Computed properties of LaTaNi2Ge2 (P-3m1)

This crystal was modelled from LaTiNi2Ge2 (P-3m1; itself a constructed crystal) by replacing Ti by Ta.

How was it computed?
We optimised the atoms and lattice with plane-wave r2SCAN in our DFT code, keeping the symmetry. For comparison we relaxed it with the hybrid HSE06 (our DFT code).

Computing times, on virtual CPUs of a shared AMD EPYC server
Method | k-points | One run
r2SCAN (our DFT code) | 10×10×5 | 32 s on 1 CPU
MS0 (VASP) | 10×10×5 | not given
LAK (VASP) | 10×10×5 | not given
HSE06 (our DFT code) | 8×8×4 | 61 s on 4 CPUs
HSEsol+SOC (our DFT code) | 8×8×4 | 1.7 min on 16 CPUs
One run is the wall time to compute the 6-atom cell from scratch, at fixed geometry with those k-points, plus any analysis of its bands, orbitals and charges, which differs between methods.

The properties listed below are for a state with no moment on Ni. The plasma energy is the unscreened one, from the bands' slopes on the Fermi surface, which was sampled on a fine grid of its own, and not on the k-mesh. It is not the plasmon's energy, which is shifted by transitions between bands. Among metals that have been measured, Drude fits to optical data mostly come within 10% of such values for simple and noble metals. They are up to about 40% lower for transition metals and their compounds, and lower still for strongly correlated ones. The mean over directions is a root mean square, and can be far from the value in any one direction: here the values in the basal plane and along c differ by a factor of up to 1.7. Spin-orbit coupling can matter with Ta: in tests on metals with 5d elements, it lowered the plasma energy by 5% typically and 17% at most. The resistivity is only the part that phonons cause in a perfect, ordered crystal, by the Boltzmann equation with harmonic phonons and no thermal expansion. In tests, half of 74 compounds measured 1.1 to 2 times r2SCAN's value, or 1.2 to 2.1 times PBEsol's, in part from their defects. A quarter measured more, carbides often several times as much, and a few about a third less than was computed. Spin-orbit coupling is left out, and can matter with Ta: in tests with Ta, W, Re, Ir and Pt, leaving it out put the resistivity 4 to 36% low. With a mean free path under about 3 nm a real metal's resistivity begins to saturate. That is left out, and may be why PBEsol puts titanium's and vanadium's about 25% high. Vanadium's is 60% high in r2SCAN, which makes its coupling too strong. The mean over directions is the inverse of the mean conductivity, and is near a polycrystal's value. HSE06 tends to make a metal's bands too wide and its moments too large, so a GGA is often nearer to measurement.

Where are the atoms?
The crystal is trigonal (P-3m1). Its primitive cell in fractional coordinates:
a, b, c = 4.129, 4.129, 7.169 Å; α, β, γ = 90°, 90°, 120°
Ta 0 0 0.5
Ni 0.3333 0.6667 0.3517
Ni 0.6667 0.3333 0.6483
Ge 0.3333 0.6667 0.7129
Ge 0.6667 0.3333 0.2871
La 0 0 0

What does the calculation predict?
Formation energy (eV/atom): r2SCAN gives −0.634, HSE06 gives −0.678
Volume per atom (Å³): r2SCAN gives 17.64, HSE06 gives 17.61
Resistivity from phonons at 300 K (mean over directions), in μΩ cm: r2SCAN gives 69.2
Drude plasma energy (mean over directions), in eV: r2SCAN gives 3.22

It has no band gap in r2SCAN, and the states at the Fermi level are mainly Ni d and Ta d. It has none in HSE06 or HSEsol+SOC either.

What is known of its stability?
At 0 K, r2SCAN finds no imaginary vibration in a supercell of 192 atoms.